Relaxed crystal structures

BaScF (I4/mmm), relaxed in r2SCAN:
{"group": "I4/mmm", "cell": {"a": 4.323, "c": 19.718}, "sites": [["Ba", "4e", 0, 0, 0.1732], ["Sc", "4c", 0, 0.5, 0], ["F", "4d", 0, 0.5, 0.25]]}

BaScF (I4/mmm), relaxed in r2SCAN:
{"group": "I4/mmm", "cell": {"a": 4.442, "c": 92.518}, "sites": [["Sc", "4c", 0, 0.5, 0], ["Sc", "4e", 0, 0, 0.0272], ["Sc", "4e", 0, 0, 0.4733], ["Sc", "8g", 0, 0.5, 0.0523], ["Ba", "4e", 0, 0, 0.0879], ["Ba", "4e", 0, 0, 0.3731], ["Ba", "4e", 0, 0, 0.1681], ["Ba", "4e", 0, 0, 0.2996], ["Ba", "4e", 0, 0, 0.2335], ["F", "8g", 0, 0.5, 0.184], ["F", "8g", 0, 0.5, 0.217], ["F", "4d", 0, 0.5, 0.25]]}

BaScF (P4mm), relaxed in r2SCAN:
{"group": "P4mm", "cell": {"a": 4.45, "c": 45.882}, "sites": [["Sc", "2c", 0.5, 0, 0], ["Sc", "1a", 0, 0, 0.0509], ["Sc", "1b", 0.5, 0.5, 0.0498], ["Sc", "2c", 0.5, 0, 0.1041], ["Sc", "1a", 0, 0, 0.1581], ["Sc", "1b", 0.5, 0.5, 0.1582], ["Sc", "2c", 0.5, 0, 0.2088], ["Ba", "1a", 0, 0, 0.2847], ["F", "2c", 0.5, 0, 0.3168], ["Ba", "1b", 0.5, 0.5, 0.3496], ["F", "2c", 0.5, 0, 0.3831], ["Ba", "1a", 0, 0, 0.4161], ["F", "2c", 0.5, 0, 0.4497], ["Ba", "1b", 0.5, 0.5, 0.4827], ["F", "2c", 0.5, 0, 0.5162], ["Ba", "1a", 0, 0, 0.5492], ["F", "2c", 0.5, 0, 0.5824], ["Ba", "1b", 0.5, 0.5, 0.6143], ["Ba", "1a", 0, 0, 0.6971], ["Ba", "1b", 0.5, 0.5, 0.7746], ["Ba", "1a", 0, 0, 0.8515], ["Ba", "1b", 0.5, 0.5, 0.9288]]}

BaScF (C2/c), relaxed in r2SCAN:
{"group": "C2/c", "cell": {"a": 114.065, "b": 6.434, "c": 5.912, "beta": 94.21}, "sites": [["Ba", "8f", 0.087, 0.231, 0.0189], ["Ba", "8f", 0.1154, 0.2284, 0.5593], ["Ba", "8f", 0.1485, 0.2497, 0.1062], ["Ba", "8f", 0.1821, 0.2502, 0.6539], ["Ba", "8f", 0.209, 0.25, 0.192], ["Ba", "8f", 0.2363, 0.25, 0.7307], ["Sc", "8f", 0.0116, 0.1256, 0.1059], ["Sc", "8f", 0.0116, 0.3756, 0.6076], ["Sc", "8f", 0.0349, 0.1262, 0.457], ["Sc", "8f", 0.0353, 0.3751, 0.9546], ["Sc", "8f", 0.0572, 0.1194, 0.1765], ["Sc", "8f", 0.0581, 0.3757, 0.6622], ["F", "8f", 0.1014, -0.0005, 0.7895], ["F", "8f", 0.1954, 0, 0.9227], ["F", "8f", 0.1955, 0.5, 0.4228], ["F", "8f", 0.2227, 0, 0.4613], ["F", "8f", 0.2227, 0.5, 0.4613], ["F", "8f", 0.25, 0, 0]]}
